Relaxed structures: P4/nmm NdSF(001) on P63mc InN(10-10)

4 cells of NdSF(001) on 3 of InN(10-10), with [110] along [0001]; the film is strained by +2.9% and −4.5% in the plane and +1.2% along its normal. The learned potential PET-MAD placed the film on the substrate, for up to three pairs of terminations. DFT then relaxed up to 6 Å on each side of the interface, with the rest of the substrate held and the rest of the film rigid, and the same atoms of each slab alone.

The strained slab of P4/nmm NdSF(001) alone (24 F, 24 Nd and 24 S atoms), relaxed in r2SCAN+rVV10:
72
Lattice="0 5.723 0 -10.6212 0 0 0 0 33.6" pbc="T T F"
S -9.702 0.361 7.26
S -4.391 0.361 7.26
S -7.046 3.222 7.26
S -1.736 3.222 7.26
Nd -7.046 0.36 8.233
Nd -1.736 0.36 8.233
Nd -9.702 3.222 8.233
Nd -4.391 3.222 8.233
F -8.374 1.791 9.817
F -5.718 1.791 9.817
F -3.063 1.791 9.817
F -0.407 1.791 9.817
F -8.373 4.652 9.817
F -5.719 4.652 9.817
F -3.063 4.652 9.817
F -0.408 4.652 9.817
Nd -9.701 0.36 11.397
Nd -4.391 0.36 11.397
Nd -7.046 3.221 11.397
Nd -1.735 3.221 11.397
S -7.046 0.36 12.288
S -1.735 0.36 12.288
S -9.701 3.222 12.288
S -4.391 3.222 12.288
S -9.701 0.359 14.329
S -4.391 0.359 14.329
S -7.046 3.221 14.329
S -1.735 3.221 14.329
Nd -7.047 0.36 15.217
Nd -1.737 0.36 15.217
Nd -9.703 3.222 15.217
Nd -4.392 3.222 15.217
F -8.375 1.791 16.802
F -5.719 1.79 16.8
F -3.064 1.791 16.802
F -0.409 1.79 16.8
F -8.375 4.651 16.8
F -5.719 4.653 16.802
F -3.064 4.651 16.8
F -0.409 4.653 16.802
Nd -9.702 0.361 18.385
Nd -4.391 0.361 18.385
Nd -7.047 3.223 18.385
Nd -1.736 3.223 18.385
S -7.046 0.36 19.272
S -1.735 0.36 19.272
S -9.701 3.222 19.272
S -4.391 3.222 19.272
S -9.701 0.359 21.313
S -4.391 0.359 21.313
S -7.046 3.221 21.313
S -1.735 3.221 21.313
Nd -7.047 0.358 22.245
Nd -1.736 0.358 22.245
Nd -9.702 3.22 22.245
Nd -4.392 3.22 22.245
F -8.369 1.788 23.892
F -5.715 1.787 23.891
F -3.059 1.788 23.892
F -0.405 1.787 23.891
F -8.371 4.649 23.891
F -5.714 4.649 23.892
F -3.06 4.649 23.891
F -0.403 4.649 23.892
Nd -9.7 0.356 25.557
Nd -4.389 0.356 25.557
Nd -7.045 3.217 25.557
Nd -1.734 3.217 25.557
S -7.042 0.36 26.55
S -1.732 0.36 26.55
S -9.697 3.222 26.55
S -4.387 3.222 26.55
